Relaxed point defects in Zr7Pt10 (Cmce)

Each is one defect in a periodic cell, named by the atoms that it adds and removes. Nearby atoms may have rearranged, and its site needn't be the most stable one. Unless it was free, the lattice is the bulk crystal's, which may come from another functional.

One interstitial N atom (NPt40Zr28), relaxed in r2SCAN with the lattice free:
69
Lattice="-0.0099 9.6843 -0.0101 6.6082 4.8252 9.6505 0.0281 -19.3483 -19.2967" pbc="T T T"
Pt 0.088 -15.614 -18.249
Zr 0.156 -12.656 -17.464
Pt 1.953 -12.481 -14.5
Zr 2.511 -9.667 -14.483
Pt 1.937 -6.848 -14.508
Zr 0.018 -4.828 -14.472
Zr 0.029 -11.431 -12.731
Pt 1.94 -4.838 -12.481
Zr 3.341 -12.083 -12.084
Zr 3.286 -7.247 -12.094
Pt 4.704 -14.518 -11.673
Pt 1.955 -9.701 -11.675
Pt 4.688 -6.777 -9.795
Pt 4.705 -12.481 -9.656
Zr 0.021 -9.68 -9.668
Zr 4.141 -9.69 -9.665
Pt 1.904 -7.645 -9.686
Zr 2.501 -4.824 -9.668
Pt 1.945 -2.027 -9.666
N 4.816 -8.243 -8.244
Pt 4.675 -4.805 -7.653
Pt 1.895 -0.007 -7.657
Zr 3.287 -7.258 -7.242
Zr 3.292 -2.449 -7.249
Pt 4.694 -9.812 -6.765
Pt 1.92 -4.808 -6.845
Zr 6.611 -3.089 -6.567
Zr 0.01 1.751 -6.585
Pt 6.604 -5.847 -5.836
Pt 4.677 -7.674 -4.81
Zr 4.099 -4.846 -4.824
Pt 1.928 -2.82 -4.809
Pt 4.691 -2.04 -4.831
Zr 2.488 -0.011 -4.835
Pt 1.911 2.804 -4.833
Pt 6.612 -3.787 -3.765
Pt 4.674 -0.03 -2.818
Pt 1.949 4.795 -2.834
Zr 3.318 -2.436 -2.43
Zr 3.318 2.413 -2.433
Pt 4.69 -4.892 -2.014
Pt 1.933 -0.034 -2.036
Zr 6.61 -1.752 -1.769
Zr 0.002 3.09 -1.764
Pt 6.609 1.038 -1.058
Pt 0.055 5.892 -1.107
Pt 4.696 -2.832 -0.035
Zr 0.01 0.024 -0.013
Zr 4.105 -0.014 -0.01
Pt 1.96 2.006 -0.049
Pt 4.693 2.804 0.004
Zr 2.518 4.837 -0.006
Pt 1.943 7.665 -0.013
Pt 6.604 -1.047 1.042
Zr 6.603 1.756 1.736
Pt 4.687 4.847 1.991
Pt 1.914 9.683 1.995
Zr 3.297 2.399 2.399
Zr 3.355 7.251 2.39
Pt 4.681 0.032 2.809
Pt 1.946 4.848 2.812
Pt 6.597 3.782 3.794
Zr 6.614 -0.003 4.824
Pt 4.667 2.022 4.837
Zr 4.1 4.842 4.811
Pt 4.68 7.666 4.793
Pt 6.585 5.88 5.875
Zr 6.589 3.077 6.584
Pt 4.679 9.668 6.826
